Relaxed structures from a DFT study of MoN adsorbed on Mo(110)

They can include metastable forms and reference structures, such as a clean host or a free molecule. Learned potentials proposed many of the starting structures, and made any amorphous part.

A slab (Mo65N), relaxed in rev-vdW-DF2 with the first 32 atoms held:
66
Lattice="10.9074 0 0 -3.6358 10.2836 0 0 0 22.5" pbc="T T F"
Mo 0 0 6
Mo 2.727 0 6
Mo 5.454 0 6
Mo 8.181 0 6
Mo -0.909 2.571 6
Mo 1.818 2.571 6
Mo 4.545 2.571 6
Mo 7.272 2.571 6
Mo -1.818 5.142 6
Mo 0.909 5.142 6
Mo 3.636 5.142 6
Mo 6.363 5.142 6
Mo -2.727 7.713 6
Mo 0 7.713 6
Mo 2.727 7.713 6
Mo 5.454 7.713 6
Mo 0.909 1.285 8.226
Mo 3.636 1.285 8.226
Mo 6.363 1.285 8.226
Mo 9.089 1.285 8.226
Mo 0 3.856 8.226
Mo 2.727 3.856 8.226
Mo 5.454 3.856 8.226
Mo 8.181 3.856 8.226
Mo -0.909 6.427 8.226
Mo 1.818 6.427 8.226
Mo 4.545 6.427 8.226
Mo 7.272 6.427 8.226
Mo -1.818 8.998 8.226
Mo 0.909 8.998 8.226
Mo 3.636 8.998 8.226
Mo 6.363 8.998 8.226
Mo 8.194 0.018 10.447
Mo 0.898 5.098 10.433
Mo -0.021 7.717 10.446
Mo 2.728 7.719 10.448
Mo 2.738 0 10.468
Mo 5.463 0.001 10.473
Mo 1.83 2.553 10.455
Mo 4.535 2.568 10.482
Mo 7.273 2.572 10.456
Mo 9.997 2.567 10.47
Mo 3.624 5.136 10.486
Mo 6.367 5.144 10.459
Mo 9.081 5.142 10.457
Mo -2.725 7.718 10.454
Mo 5.462 7.719 10.459
Mo -3.624 10.282 10.474
Mo 0.964 1.317 12.601
Mo 3.65 1.317 12.623
Mo 6.362 1.261 12.636
Mo 9.069 1.258 12.578
Mo 5.555 3.796 12.591
Mo 0.003 3.853 12.561
Mo 8.188 3.851 12.617
Mo 7.258 6.417 12.615
Mo -0.953 6.457 12.608
Mo 1.688 6.472 12.576
Mo -1.785 9.003 12.618
Mo 6.38 8.978 12.611
Mo 4.615 6.366 12.693
Mo 0.886 9.027 12.684
Mo 3.628 8.952 12.666
Mo 2.778 3.987 12.758
N 3.104 5.618 13.933
Mo 2.78 7.546 14.475

A slab (Mo65N), relaxed in rev-vdW-DF2 with the first 32 atoms held:
66
Lattice="10.9074 0 0 -3.6358 10.2836 0 0 0 22.5" pbc="T T F"
Mo 0 0 6
Mo 2.727 0 6
Mo 5.454 0 6
Mo 8.181 0 6
Mo -0.909 2.571 6
Mo 1.818 2.571 6
Mo 4.545 2.571 6
Mo 7.272 2.571 6
Mo -1.818 5.142 6
Mo 0.909 5.142 6
Mo 3.636 5.142 6
Mo 6.363 5.142 6
Mo -2.727 7.713 6
Mo 0 7.713 6
Mo 2.727 7.713 6
Mo 5.454 7.713 6
Mo 0.909 1.285 8.226
Mo 3.636 1.285 8.226
Mo 6.363 1.285 8.226
Mo 9.089 1.285 8.226
Mo 0 3.856 8.226
Mo 2.727 3.856 8.226
Mo 5.454 3.856 8.226
Mo 8.181 3.856 8.226
Mo -0.909 6.427 8.226
Mo 1.818 6.427 8.226
Mo 4.545 6.427 8.226
Mo 7.272 6.427 8.226
Mo -1.818 8.998 8.226
Mo 0.909 8.998 8.226
Mo 3.636 8.998 8.226
Mo 6.363 8.998 8.226
Mo 6.34 5.115 10.425
Mo 0.021 7.742 10.44
Mo 2.736 7.716 10.449
Mo 2.741 0.015 10.45
Mo 5.464 0.004 10.465
Mo 8.184 0.002 10.462
Mo 1.808 2.569 10.47
Mo 4.54 2.563 10.468
Mo 7.279 2.559 10.466
Mo 9.992 2.575 10.472
Mo 0.918 5.134 10.452
Mo 3.627 5.141 10.456
Mo 9.062 5.133 10.465
Mo -2.705 7.729 10.462
Mo 5.456 7.71 10.474
Mo -3.625 10.278 10.488
Mo 3.619 1.244 12.594
Mo 0.897 1.293 12.595
Mo 6.375 1.296 12.601
Mo 9.09 1.309 12.626
Mo 2.716 3.845 12.605
Mo 0.008 3.853 12.649
Mo 5.461 3.87 12.574
Mo -0.784 6.428 12.609
Mo 1.875 6.41 12.629
Mo 4.482 6.427 12.605
Mo 7.198 6.36 12.637
Mo 0.925 8.984 12.586
Mo 3.649 9.014 12.616
Mo 8.209 3.872 12.667
Mo -1.822 8.943 12.701
Mo 6.309 9.017 12.698
N 7.633 8.111 13.957
Mo -2.213 6.591 14.533
